Relaxed point defects in CaCo3As8O16 (P-4n2)

Each is one defect in a periodic cell, named by the atoms that it adds and removes. Nearby atoms may have rearranged, and its site needn't be the most stable one. Unless it was free, the lattice is the bulk crystal's, which may come from another functional.

One interstitial O atom (As16Ca2Co6O33), relaxed in r2SCAN+U with the lattice free:
57
Lattice="-0.0169 -8.434 0.0007 -8.6683 -8.4501 -0.0026 -0.0384 -16.8671 -11.427" pbc="T T T"
O -7.173 -31.059 -11.364
O -1.616 -19.564 -11.363
O -7.463 -28.53 -10.088
As -1.601 -23.794 -10.064
O -1.307 -22.11 -10.076
As -7.169 -26.832 -10.029
O -3.249 -26.195 -9.999
O -5.523 -24.397 -9.996
As -5.857 -22.698 -9.983
As -2.886 -19.461 -9.965
O -6 -26.827 -8.573
O -7.039 -22.73 -8.562
Ca -0.056 -21.068 -8.569
O -1.657 -19.38 -8.586
Co -4.407 -16.916 -8.544
O -2.772 -15.401 -8.518
O -3.725 -21.535 -7.177
As -7.026 -23.889 -7.117
As -6.014 -19.594 -7.101
As -1.743 -18.283 -7.105
O -3.464 -18.044 -7.124
O -5.311 -15.787 -7.124
As -2.636 -14.312 -7.115
O -7.725 -19.827 -7.035
O -0.983 -13.953 -7.035
O -7.114 -22.583 -5.764
Co -8.691 -21.079 -5.712
Co -4.408 -16.919 -5.716
O -2.827 -15.34 -5.674
O -1.583 -11.14 -5.745
O -5.951 -18.412 -5.633
O -3.112 -17.871 -4.38
O -5.622 -15.865 -4.37
O -7.552 -20.192 -4.274
As -7.225 -18.49 -4.268
As -1.5 -15.246 -4.261
As -5.917 -14.169 -4.32
O -1.169 -13.56 -4.282
As -2.791 -11.137 -4.329
Ca -4.368 -16.874 -2.859
O -2.661 -6.801 -2.853
O -7.103 -14.169 -2.838
O -1.619 -11.143 -2.836
O -6.024 -10.072 -2.842
Co -0.009 -4.202 -2.822
As -7.051 -15.355 -1.387
O -7.771 -11.498 -1.407
As -6.053 -11.23 -1.401
As -1.661 -9.959 -1.385
As -2.647 -5.63 -1.409
O -0.936 -5.359 -1.407
O -3.366 -9.703 -1.324
O -5.326 -7.164 -1.324
O -5.951 -9.931 -0.055
O -2.742 -6.941 -0.06
Co -4.361 -8.446 -0.008
Co -0.01 -4.205 -0.001
